Relaxed surfaces of MoLiNi4Mg14O20 (P21/m)

Miller indices refer to the conventional cell with roughly a = 8.4 Å, b = 8.4 Å, c = 10.7 Å, beta = 101.3°. A slab's termination, or an adsorbate's site, needn't be the most stable one. Unless it was free, the lattice is the bulk crystal's, which may come from another functional.

A (001) slab with CO added as an adsorbate (1 C, 4 Li, 56 Mg, 4 Mo, 16 Ni and 81 O atoms), relaxed in r2SCAN+U with the first 48 atoms held:
162
Lattice="8.4202 0 0 0 8.4362 0 0 0 33.5489" pbc="T T F"
O 2.102 4.241 6.049
O 6.312 4.218 6.042
Mo 6.313 6.322 6.012
Mg 0.005 0.086 6.118
Mg 4.203 0.087 6.116
O 0.084 2.107 6.089
Mg 2.103 2.107 6.128
O 4.121 2.107 6.089
Li 6.317 2.111 6.137
Mg 0.005 4.126 6.115
Mg 4.202 4.126 6.114
O 0.024 6.326 6.056
Mg 2.104 6.325 6.11
O 4.181 6.322 6.057
O 2.103 8.409 6.051
O 6.314 8.424 6.061
Ni 6.314 0.057 8.148
Ni 6.314 4.169 8.148
O 6.312 6.327 8.09
Ni 2.104 0.007 8.154
O 2.102 2.11 8.201
Mg 4.233 2.108 8.156
O 6.313 2.113 8.222
Mg 8.396 2.108 8.158
Ni 2.104 4.21 8.153
O 4.213 4.226 8.176
O 8.411 4.227 8.175
Mg 0.027 6.328 8.178
O 2.103 6.326 8.177
Mg 4.181 6.327 8.177
O 4.213 8.428 8.177
O 8.412 8.428 8.177
Mg 2.104 2.107 10.247
O 4.207 2.11 10.272
Mg 6.314 2.108 10.263
O 8.418 2.11 10.272
Mg 0 4.22 10.262
O 2.102 4.219 10.261
Mg 4.209 4.22 10.261
O 6.312 4.23 10.258
Mg 2.104 6.328 10.261
O 4.222 6.327 10.253
Mg 6.314 6.33 10.289
O 8.403 6.327 10.253
Mg -0.001 8.434 10.266
O 2.103 8.435 10.259
Mg 4.208 8.434 10.265
O 6.313 8.426 10.26
O 2.103 2.115 12.338
Mg 4.234 2.104 12.335
Mg 8.393 2.104 12.335
Ni 6.314 4.228 12.35
O 2.103 6.321 12.31
O 0.008 0.005 12.366
O 4.199 0.005 12.366
O 6.313 2.121 12.357
O 0.002 4.215 12.363
O 4.205 4.215 12.363
Ni 2.104 4.266 12.352
Mg 0.024 6.336 12.387
Mg 4.183 6.336 12.386
O 6.313 6.317 12.352
Ni 2.104 8.38 12.365
Ni 6.313 8.427 12.36
O 6.313 0.014 14.41
Mg 6.313 2.049 14.449
Mg 0.022 4.288 14.434
Mg 4.185 4.288 14.434
Li 2.104 6.344 14.44
Mg 6.314 6.391 14.449
O 2.103 0.004 14.459
Mo 2.104 2.106 14.467
O 4.236 2.121 14.469
O 8.391 2.12 14.469
O 2.104 4.223 14.481
O 6.314 4.199 14.451
O 4.273 6.322 14.473
O 8.355 6.322 14.473
Mg 4.233 8.376 14.485
Mg 8.394 8.376 14.485
O 0.063 0.008 16.576
O 4.145 0.008 16.576
Mg 4.232 2.043 16.616
Mg 8.395 2.042 16.616
O 2.103 2.132 16.599
O 6.313 2.107 16.568
O 0.026 4.211 16.58
O 4.182 4.209 16.581
Mo 6.314 4.224 16.582
Mg 2.104 4.282 16.601
O 2.104 6.316 16.64
O 6.314 6.326 16.59
Mg 0.023 6.39 16.564
Mg 4.184 6.39 16.565
Mg 2.104 8.375 16.601
Li 6.313 8.422 16.61
O 2.104 0.013 18.697
O 6.314 0.009 18.739
Ni 2.104 2.102 18.7
O 4.212 2.115 18.687
Ni 6.314 2.064 18.697
O 8.415 2.115 18.685
Mg 0.024 4.227 18.714
O 2.104 4.209 18.693
Mg 4.183 4.227 18.716
O 6.314 4.216 18.711
Ni 2.104 6.339 18.69
O 4.218 6.326 18.684
O 8.41 6.325 18.684
Ni 6.313 6.386 18.685
Mg 4.235 8.43 18.664
Mg 8.393 8.431 18.663
O 0.014 0.003 20.795
Mg 2.105 0 20.76
O 4.195 0.002 20.798
Mg 6.314 0.002 20.788
O 2.104 2.1 20.79
Mg 4.21 2.111 20.789
O 6.314 2.112 20.788
Mg 8.419 2.109 20.786
Mg 2.105 4.222 20.787
O 4.209 4.222 20.779
Mg 6.313 4.224 20.803
O 8.419 4.22 20.777
O 2.106 6.34 20.789
Mg 4.21 6.332 20.788
O 6.313 6.331 20.791
Mg 8.418 6.332 20.783
O 2.105 4.217 22.829
O 6.313 4.22 22.849
Mg 4.238 0 22.875
O 6.315 0.005 22.872
Mg 8.391 0.002 22.869
O 0.006 2.103 22.871
O 4.204 2.107 22.873
Ni 6.315 2.119 22.895
Ni 2.105 2.16 22.9
Mg 0.023 4.221 22.887
Mg 4.185 4.228 22.899
O 0.004 6.338 22.868
Ni 2.106 6.273 22.903
O 4.203 6.337 22.887
Ni 6.312 6.324 22.897
O 2.104 0.005 22.959
Mg 6.317 0.005 24.936
Mg 4.219 2.194 24.932
Mg 8.413 2.2 24.931
Li 2.079 4.216 24.896
Mg 6.322 4.219 24.912
Mg 8.412 6.244 24.925
Mo 2.104 0.008 25.036
O 4.237 0.02 24.988
O 8.394 0.006 24.991
O 2.104 2.111 25.005
O 6.319 2.089 24.999
O 4.301 4.214 24.975
O 8.339 4.221 24.957
O 2.087 6.342 24.983
Mg 4.219 6.255 24.981
O 6.325 6.356 24.995
C 4.119 5.756 27.33
O 4.059 5.194 28.305

A (001) slab with CO added as an adsorbate (1 C, 4 Li, 56 Mg, 4 Mo, 16 Ni and 81 O atoms), relaxed in r2SCAN+U with the first 48 atoms held:
162
Lattice="8.4202 0 0 0 8.4362 0 0 0 33.5489" pbc="T T F"
O 2.102 4.241 6.049
O 6.312 4.218 6.042
Mo 6.313 6.322 6.012
Mg 0.005 0.086 6.118
Mg 4.203 0.087 6.116
O 0.084 2.107 6.089
Mg 2.103 2.107 6.128
O 4.121 2.107 6.089
Li 6.317 2.111 6.137
Mg 0.005 4.126 6.115
Mg 4.202 4.126 6.114
O 0.024 6.326 6.056
Mg 2.104 6.325 6.11
O 4.181 6.322 6.057
O 2.103 8.409 6.051
O 6.314 8.424 6.061
Ni 6.314 0.057 8.148
Ni 6.314 4.169 8.148
O 6.312 6.327 8.09
Ni 2.104 0.007 8.154
O 2.102 2.11 8.201
Mg 4.233 2.108 8.156
O 6.313 2.113 8.222
Mg 8.396 2.108 8.158
Ni 2.104 4.21 8.153
O 4.213 4.226 8.176
O 8.411 4.227 8.175
Mg 0.027 6.328 8.178
O 2.103 6.326 8.177
Mg 4.181 6.327 8.177
O 4.213 8.428 8.177
O 8.412 8.428 8.177
Mg 2.104 2.107 10.247
O 4.207 2.11 10.272
Mg 6.314 2.108 10.263
O 8.418 2.11 10.272
Mg 0 4.22 10.262
O 2.102 4.219 10.261
Mg 4.209 4.22 10.261
O 6.312 4.23 10.258
Mg 2.104 6.328 10.261
O 4.222 6.327 10.253
Mg 6.314 6.33 10.289
O 8.403 6.327 10.253
Mg -0.001 8.434 10.266
O 2.103 8.435 10.259
Mg 4.208 8.434 10.265
O 6.313 8.426 10.26
O 2.103 2.114 12.338
Mg 4.234 2.104 12.335
Mg 8.393 2.103 12.335
Ni 6.313 4.228 12.35
O 2.103 6.321 12.31
O 0.007 0.005 12.366
O 4.199 0.005 12.366
O 6.313 2.121 12.357
O 0.002 4.215 12.363
O 4.205 4.215 12.363
Ni 2.103 4.266 12.352
Mg 0.024 6.335 12.386
Mg 4.183 6.335 12.386
O 6.313 6.317 12.352
Ni 2.103 8.38 12.365
Ni 6.313 8.427 12.36
O 6.313 0.013 14.41
Mg 6.313 2.048 14.448
Mg 0.022 4.287 14.434
Mg 4.185 4.287 14.433
Li 2.103 6.343 14.44
Mg 6.313 6.391 14.449
O 2.103 0.004 14.459
Mo 2.103 2.106 14.468
O 4.236 2.121 14.469
O 8.391 2.119 14.469
O 2.104 4.223 14.482
O 6.314 4.198 14.451
O 4.272 6.322 14.474
O 8.355 6.322 14.473
Mg 4.232 8.376 14.485
Mg 8.394 8.376 14.485
O 0.062 0.008 16.577
O 4.144 0.008 16.576
Mg 4.232 2.042 16.616
Mg 8.395 2.041 16.616
O 2.103 2.131 16.598
O 6.313 2.107 16.568
O 0.026 4.21 16.58
O 4.181 4.208 16.581
Mo 6.313 4.223 16.582
Mg 2.103 4.281 16.601
O 2.104 6.316 16.64
O 6.314 6.326 16.59
Mg 0.023 6.389 16.564
Mg 4.184 6.389 16.564
Mg 2.103 8.374 16.602
Li 6.313 8.422 16.61
O 2.103 0.012 18.7
O 6.313 0.009 18.741
Ni 2.103 2.1 18.7
O 4.212 2.114 18.686
Ni 6.314 2.063 18.697
O 8.415 2.114 18.686
Mg 0.024 4.225 18.714
O 2.104 4.208 18.693
Mg 4.183 4.225 18.714
O 6.314 4.215 18.711
Ni 2.103 6.34 18.69
O 4.218 6.325 18.683
O 8.409 6.325 18.684
Ni 6.313 6.385 18.684
Mg 4.233 8.43 18.664
Mg 8.394 8.43 18.664
O 0.013 0.002 20.797
Mg 2.104 0 20.771
O 4.194 0.002 20.797
Mg 6.313 0 20.791
O 2.103 2.1 20.79
Mg 4.21 2.108 20.786
O 6.314 2.111 20.787
Mg 8.418 2.108 20.786
Mg 2.104 4.221 20.788
O 4.209 4.219 20.777
Mg 6.314 4.222 20.801
O 8.418 4.219 20.776
O 2.104 6.34 20.789
Mg 4.209 6.331 20.783
O 6.314 6.33 20.789
Mg 8.418 6.331 20.783
O 2.104 4.218 22.831
Mg 4.217 0.002 22.872
O 6.314 0.002 22.876
Mg 8.41 0.001 22.872
O 0.001 2.105 22.871
Ni 2.104 2.145 22.895
O 4.207 2.105 22.871
Ni 6.314 2.116 22.892
Mg 0.024 4.22 22.886
Mg 4.183 4.22 22.887
O 6.314 4.22 22.85
O 0.003 6.335 22.87
Ni 2.104 6.289 22.899
O 4.204 6.335 22.871
Ni 6.314 6.324 22.89
O 2.104 0.007 22.988
Mg 6.314 0.003 24.932
Mg 4.217 2.201 24.925
Mg 8.411 2.201 24.925
Li 2.104 4.214 24.9
Mg 6.313 4.219 24.919
Mg 4.22 6.239 24.924
Mg 8.408 6.239 24.923
O 4.218 0.003 24.982
O 8.411 -0.001 24.978
O 2.105 2.083 24.983
O 6.315 2.081 25.001
O 4.29 4.221 24.96
O 8.337 4.22 24.96
O 2.103 6.361 24.972
O 6.313 6.359 25
Mo 2.104 8.435 25.163
C 2.119 8.411 27.261
O 2.144 8.391 28.401

A (001) slab with H2O added as an adsorbate (2 H, 4 Li, 56 Mg, 4 Mo, 16 Ni and 81 O atoms), relaxed in r2SCAN+U with the first 48 atoms held:
163
Lattice="8.4202 0 0 0 8.4362 0 0 0 33.5489" pbc="T T F"
O 2.102 4.241 6.049
O 6.312 4.218 6.042
Mo 6.313 6.322 6.012
Mg 0.005 0.086 6.118
Mg 4.203 0.087 6.116
O 0.084 2.107 6.089
Mg 2.103 2.107 6.128
O 4.121 2.107 6.089
Li 6.317 2.111 6.137
Mg 0.005 4.126 6.115
Mg 4.202 4.126 6.114
O 0.024 6.326 6.056
Mg 2.104 6.325 6.11
O 4.181 6.322 6.057
O 2.103 8.409 6.051
O 6.314 8.424 6.061
Ni 6.314 0.057 8.148
Ni 6.314 4.169 8.148
O 6.312 6.327 8.09
Ni 2.104 0.007 8.154
O 2.102 2.11 8.201
Mg 4.233 2.108 8.156
O 6.313 2.113 8.222
Mg 8.396 2.108 8.158
Ni 2.104 4.21 8.153
O 4.213 4.226 8.176
O 8.411 4.227 8.175
Mg 0.027 6.328 8.178
O 2.103 6.326 8.177
Mg 4.181 6.327 8.177
O 4.213 8.428 8.177
O 8.412 8.428 8.177
Mg 2.104 2.107 10.247
O 4.207 2.11 10.272
Mg 6.314 2.108 10.263
O 8.418 2.11 10.272
Mg 0 4.22 10.262
O 2.102 4.219 10.261
Mg 4.209 4.22 10.261
O 6.312 4.23 10.258
Mg 2.104 6.328 10.261
O 4.222 6.327 10.253
Mg 6.314 6.33 10.289
O 8.403 6.327 10.253
Mg -0.001 8.434 10.266
O 2.103 8.435 10.259
Mg 4.208 8.434 10.265
O 6.313 8.426 10.26
O 2.103 2.114 12.338
Mg 4.234 2.104 12.335
Mg 8.393 2.104 12.335
Ni 6.313 4.228 12.35
O 2.103 6.321 12.31
O 0.007 0.005 12.366
O 4.199 0.005 12.366
O 6.313 2.121 12.357
O 0.002 4.215 12.364
O 4.205 4.215 12.363
Ni 2.103 4.266 12.352
Mg 0.024 6.335 12.387
Mg 4.183 6.335 12.386
O 6.313 6.317 12.353
Ni 2.103 8.38 12.365
Ni 6.313 8.427 12.36
O 6.313 0.013 14.41
Mg 6.313 2.048 14.449
Mg 0.022 4.287 14.434
Mg 4.185 4.287 14.433
Li 2.103 6.343 14.44
Mg 6.313 6.391 14.449
O 2.102 0.004 14.459
Mo 2.103 2.106 14.468
O 4.236 2.121 14.469
O 8.391 2.119 14.469
O 2.104 4.222 14.482
O 6.314 4.198 14.451
O 4.272 6.322 14.474
O 8.355 6.322 14.473
Mg 4.232 8.376 14.485
Mg 8.394 8.376 14.485
O 0.062 0.007 16.577
O 4.144 0.007 16.576
Mg 4.232 2.042 16.616
Mg 8.395 2.042 16.616
O 2.103 2.131 16.599
O 6.313 2.107 16.568
O 0.026 4.21 16.58
O 4.181 4.208 16.581
Mo 6.313 4.223 16.582
Mg 2.103 4.281 16.601
O 2.104 6.316 16.64
O 6.314 6.325 16.59
Mg 0.023 6.39 16.564
Mg 4.184 6.39 16.564
Mg 2.103 8.374 16.602
Li 6.313 8.422 16.61
O 2.103 0.012 18.7
O 6.313 0.009 18.739
Ni 2.103 2.1 18.701
O 4.212 2.114 18.687
Ni 6.314 2.063 18.697
O 8.415 2.115 18.686
Mg 0.024 4.226 18.714
O 2.104 4.207 18.692
Mg 4.183 4.225 18.714
O 6.314 4.214 18.711
Ni 2.103 6.339 18.69
O 4.218 6.324 18.683
O 8.409 6.324 18.683
Ni 6.313 6.386 18.684
Mg 4.233 8.43 18.664
Mg 8.393 8.43 18.664
O 0.009 0.003 20.794
O 4.196 0.003 20.795
Mg 6.313 0.001 20.788
Mg -0.001 2.108 20.786
O 2.104 2.1 20.794
Mg 4.208 2.108 20.786
O 6.314 2.112 20.791
Mg 2.103 4.22 20.788
O 4.209 4.219 20.778
Mg 6.314 4.223 20.801
O 8.418 4.219 20.778
O 2.104 6.335 20.787
Mg 4.209 6.332 20.782
O 6.313 6.33 20.789
Mg 8.418 6.331 20.782
Mg 2.103 8.434 20.771
O 2.105 4.21 22.832
O 6.314 4.219 22.848
Mg 4.224 0 22.872
O 6.311 0.007 22.871
Mg 8.402 0 22.871
O 0.011 2.107 22.876
O 4.197 2.104 22.875
Ni 6.316 2.119 22.891
Ni 2.103 2.152 22.907
Mg 0.024 4.224 22.89
Mg 4.184 4.225 22.888
O 0.001 6.335 22.871
Ni 2.103 6.278 22.901
O 4.206 6.339 22.873
Ni 6.315 6.325 22.892
O 2.103 8.433 22.944
Mg 6.32 0.004 24.93
Mg 4.234 2.208 24.913
Mg 8.399 2.202 24.926
Li 2.099 4.239 24.908
Mg 6.317 4.233 24.916
Mg 4.214 6.245 24.926
Mg 8.417 6.251 24.931
O 4.243 0.018 25.012
O 8.387 0.012 24.978
O 6.315 2.094 24.998
O 4.298 4.224 24.963
O 8.334 4.225 24.963
O 2.106 6.338 24.976
O 6.313 6.358 25
Mo 2.102 0.008 25.079
O 2.109 2.125 25.076
H 2.2 1.499 26.982
O 2.197 0.572 27.306
H 3.099 0.403 27.603

A (001) slab with H2O added as an adsorbate (2 H, 4 Li, 56 Mg, 4 Mo, 16 Ni and 81 O atoms), relaxed in r2SCAN+U with the first 48 atoms held:
163
Lattice="8.4202 0 0 0 8.4362 0 0 0 33.5489" pbc="T T F"
O 2.102 4.241 6.049
O 6.312 4.218 6.042
Mo 6.313 6.322 6.012
Mg 0.005 0.086 6.118
Mg 4.203 0.087 6.116
O 0.084 2.107 6.089
Mg 2.103 2.107 6.128
O 4.121 2.107 6.089
Li 6.317 2.111 6.137
Mg 0.005 4.126 6.115
Mg 4.202 4.126 6.114
O 0.024 6.326 6.056
Mg 2.104 6.325 6.11
O 4.181 6.322 6.057
O 2.103 8.409 6.051
O 6.314 8.424 6.061
Ni 6.314 0.057 8.148
Ni 6.314 4.169 8.148
O 6.312 6.327 8.09
Ni 2.104 0.007 8.154
O 2.102 2.11 8.201
Mg 4.233 2.108 8.156
O 6.313 2.113 8.222
Mg 8.396 2.108 8.158
Ni 2.104 4.21 8.153
O 4.213 4.226 8.176
O 8.411 4.227 8.175
Mg 0.027 6.328 8.178
O 2.103 6.326 8.177
Mg 4.181 6.327 8.177
O 4.213 8.428 8.177
O 8.412 8.428 8.177
Mg 2.104 2.107 10.247
O 4.207 2.11 10.272
Mg 6.314 2.108 10.263
O 8.418 2.11 10.272
Mg 0 4.22 10.262
O 2.102 4.219 10.261
Mg 4.209 4.22 10.261
O 6.312 4.23 10.258
Mg 2.104 6.328 10.261
O 4.222 6.327 10.253
Mg 6.314 6.33 10.289
O 8.403 6.327 10.253
Mg -0.001 8.434 10.266
O 2.103 8.435 10.259
Mg 4.208 8.434 10.265
O 6.313 8.426 10.26
O 2.103 2.114 12.338
Mg 4.234 2.104 12.335
Mg 8.393 2.103 12.335
Ni 6.313 4.228 12.35
O 2.103 6.32 12.31
O 0.007 0.004 12.366
O 4.199 0.005 12.366
O 6.313 2.121 12.357
O 0.002 4.215 12.364
O 4.205 4.215 12.363
Ni 2.103 4.266 12.352
Mg 0.024 6.335 12.387
Mg 4.183 6.335 12.386
O 6.313 6.317 12.353
Ni 2.103 8.38 12.365
Ni 6.313 8.427 12.36
O 6.313 0.013 14.41
Mg 6.313 2.048 14.449
Mg 0.022 4.287 14.434
Mg 4.185 4.287 14.434
Li 2.103 6.343 14.439
Mg 6.313 6.391 14.449
O 2.102 0.003 14.459
Mo 2.103 2.105 14.467
O 4.235 2.121 14.469
O 8.391 2.119 14.469
O 2.104 4.222 14.481
O 6.314 4.198 14.452
O 4.272 6.322 14.474
O 8.354 6.322 14.473
Mg 4.232 8.376 14.486
Mg 8.394 8.376 14.486
O 0.062 0.007 16.577
O 4.144 0.007 16.577
Mg 4.232 2.041 16.616
Mg 8.394 2.041 16.616
O 2.103 2.13 16.598
O 6.313 2.107 16.568
O 0.025 4.21 16.581
O 4.181 4.208 16.581
Mo 6.313 4.223 16.583
Mg 2.103 4.281 16.6
O 2.104 6.316 16.639
O 6.314 6.325 16.591
Mg 0.022 6.389 16.565
Mg 4.184 6.389 16.565
Mg 2.103 8.373 16.602
Li 6.313 8.422 16.611
O 2.103 0.012 18.7
O 6.313 0.01 18.74
Ni 2.103 2.1 18.693
O 4.213 2.115 18.686
Ni 6.313 2.063 18.697
O 8.413 2.115 18.685
Mg 0.024 4.226 18.716
O 2.103 4.207 18.691
Mg 4.183 4.226 18.716
O 6.313 4.213 18.713
Ni 2.103 6.338 18.689
O 4.218 6.323 18.685
O 8.408 6.323 18.685
Ni 6.313 6.386 18.686
Mg 4.234 8.429 18.666
Mg 8.393 8.429 18.666
O 0.007 0.006 20.793
O 4.2 0.006 20.793
O 2.103 2.103 20.773
Mg 4.215 2.106 20.783
O 6.313 2.113 20.797
Mg 8.411 2.107 20.783
O -0.001 4.216 20.781
Mg 2.103 4.228 20.786
O 4.207 4.216 20.782
Mg 6.314 4.225 20.806
O 2.103 6.33 20.785
Mg 4.21 6.333 20.787
O 6.313 6.328 20.79
Mg 8.416 6.333 20.787
Mg 2.104 8.425 20.774
Mg 6.313 8.435 20.795
Ni 2.103 2.136 22.811
O 2.103 4.186 22.843
O 2.105 0.023 22.912
Mg 4.208 0 22.887
O 6.311 0.014 22.871
Mg 8.419 0 22.886
O 0.038 2.111 22.894
O 4.169 2.109 22.895
Ni 6.314 2.117 22.894
Mg 0.024 4.225 22.903
Mg 4.182 4.224 22.902
O 6.314 4.214 22.851
O 0.003 6.333 22.872
Ni 2.102 6.293 22.898
O 4.203 6.334 22.873
Ni 6.314 6.329 22.892
Li 2.087 4.317 24.925
Mg 6.315 4.25 24.923
Mg 4.221 6.257 24.938
Mg 8.407 6.266 24.947
Mg 6.317 8.43 24.941
O 4.251 0.019 24.992
O 8.378 0.021 24.97
O 6.314 2.099 24.99
Mg 4.284 2.196 24.954
Mg 8.343 2.192 24.96
O 4.297 4.224 24.966
O 8.334 4.226 24.966
O 2.104 6.345 24.956
O 6.313 6.355 24.99
Mo 2.103 8.414 25.17
O 2.104 2.202 25.325
H 2.112 2.008 26.297
O 2.018 0.417 27.185
H 2.725 0.086 27.743

A (001) slab (4 Li, 56 Mg, 4 Mo, 16 Ni and 80 O atoms), relaxed in r2SCAN+U with the first 48 atoms held:
160
Lattice="8.4202 0 0 0 8.4362 0 0 0 33.5489" pbc="T T F"
O 2.102 4.241 6.049
O 6.312 4.218 6.042
Mo 6.313 6.322 6.012
Mg 0.005 0.086 6.118
Mg 4.203 0.087 6.116
O 0.084 2.107 6.089
Mg 2.103 2.107 6.128
O 4.121 2.107 6.089
Li 6.317 2.111 6.137
Mg 0.005 4.126 6.115
Mg 4.202 4.126 6.114
O 0.024 6.326 6.056
Mg 2.104 6.325 6.11
O 4.181 6.322 6.057
O 2.103 8.409 6.051
O 6.314 8.424 6.061
Ni 6.314 0.057 8.148
Ni 6.314 4.169 8.148
O 6.312 6.327 8.09
Ni 2.104 0.007 8.154
O 2.102 2.11 8.201
Mg 4.233 2.108 8.156
O 6.313 2.113 8.222
Mg 8.396 2.108 8.158
Ni 2.104 4.21 8.153
O 4.213 4.226 8.176
O 8.411 4.227 8.175
Mg 0.027 6.328 8.178
O 2.103 6.326 8.177
Mg 4.181 6.327 8.177
O 4.213 8.428 8.177
O 8.412 8.428 8.177
Mg 2.104 2.107 10.247
O 4.207 2.11 10.272
Mg 6.314 2.108 10.263
O 8.418 2.11 10.272
Mg 0 4.22 10.262
O 2.102 4.219 10.261
Mg 4.209 4.22 10.261
O 6.312 4.23 10.258
Mg 2.104 6.328 10.261
O 4.222 6.327 10.253
Mg 6.314 6.33 10.289
O 8.403 6.327 10.253
Mg -0.001 8.434 10.266
O 2.103 8.435 10.259
Mg 4.208 8.434 10.265
O 6.313 8.426 10.26
O 2.103 2.114 12.338
Mg 4.234 2.104 12.335
Mg 8.393 2.104 12.335
Ni 6.313 4.228 12.35
O 2.103 6.321 12.31
O 0.007 0.004 12.366
O 4.199 0.005 12.366
O 6.313 2.121 12.357
O 0.002 4.215 12.364
O 4.205 4.215 12.363
Ni 2.103 4.266 12.352
Mg 0.024 6.335 12.387
Mg 4.183 6.335 12.386
O 6.313 6.317 12.353
Ni 2.103 8.38 12.365
Ni 6.313 8.427 12.36
O 6.313 0.013 14.41
Mg 6.313 2.048 14.449
Mg 0.022 4.287 14.434
Mg 4.185 4.287 14.434
Li 2.103 6.343 14.44
Mg 6.313 6.391 14.449
O 2.102 0.004 14.459
Mo 2.103 2.106 14.468
O 4.235 2.121 14.469
O 8.391 2.119 14.469
O 2.104 4.222 14.482
O 6.314 4.198 14.451
O 4.272 6.322 14.474
O 8.355 6.322 14.474
Mg 4.232 8.376 14.485
Mg 8.394 8.376 14.485
O 0.062 0.007 16.577
O 4.144 0.007 16.576
Mg 4.232 2.042 16.616
Mg 8.395 2.042 16.616
O 2.103 2.131 16.599
O 6.313 2.107 16.569
O 0.026 4.21 16.581
O 4.181 4.208 16.581
Mo 6.313 4.223 16.582
Mg 2.103 4.281 16.601
O 2.104 6.316 16.64
O 6.314 6.325 16.591
Mg 0.023 6.389 16.565
Mg 4.184 6.389 16.565
Mg 2.103 8.374 16.601
Li 6.313 8.422 16.61
O 2.103 0.012 18.698
O 6.313 0.008 18.74
Ni 2.103 2.101 18.7
O 4.212 2.114 18.687
Ni 6.313 2.063 18.698
O 8.415 2.114 18.687
Mg 0.024 4.226 18.715
O 2.103 4.208 18.693
Mg 4.183 4.225 18.715
O 6.313 4.215 18.712
Ni 2.103 6.338 18.69
O 4.218 6.324 18.684
O 8.409 6.325 18.684
Ni 6.313 6.385 18.685
Mg 4.234 8.43 18.663
Mg 8.393 8.43 18.664
O 0.013 0.002 20.797
Mg 2.103 -0.001 20.761
O 4.194 0.002 20.797
Mg 6.313 0.001 20.789
O 2.103 2.099 20.792
Mg 4.209 2.109 20.788
O 6.313 2.11 20.79
Mg 8.418 2.108 20.788
Mg 2.103 4.221 20.788
O 4.209 4.219 20.778
Mg 6.313 4.222 20.803
O 8.418 4.219 20.778
O 2.103 6.339 20.789
Mg 4.209 6.331 20.785
O 6.313 6.33 20.791
Mg 8.418 6.331 20.785
O 2.103 4.216 22.828
O 6.313 4.22 22.849
Mg 4.237 0.002 22.873
O 6.313 0.003 22.873
Mg 8.39 0.001 22.873
O 0.004 2.103 22.875
O 4.203 2.103 22.874
Ni 6.313 2.119 22.897
Ni 2.103 2.16 22.902
Mg 0.022 4.22 22.893
Mg 4.185 4.22 22.893
O 0.004 6.337 22.873
Ni 2.103 6.271 22.903
O 4.202 6.337 22.874
Ni 6.313 6.322 22.896
O 2.103 0.003 22.961
Mg 6.313 0.004 24.939
Mg 4.215 2.203 24.935
Mg 8.411 2.203 24.935
Li 2.104 4.218 24.916
Mg 6.313 4.222 24.921
Mg 4.214 6.242 24.933
Mg 8.412 6.242 24.933
Mo 2.103 0.007 25.039
O 4.235 0.007 24.994
O 8.392 0.003 24.994
O 2.104 2.11 25.007
O 6.314 2.088 25.001
O 4.294 4.222 24.962
O 8.332 4.222 24.962
O 2.102 6.34 24.989
O 6.312 6.356 25
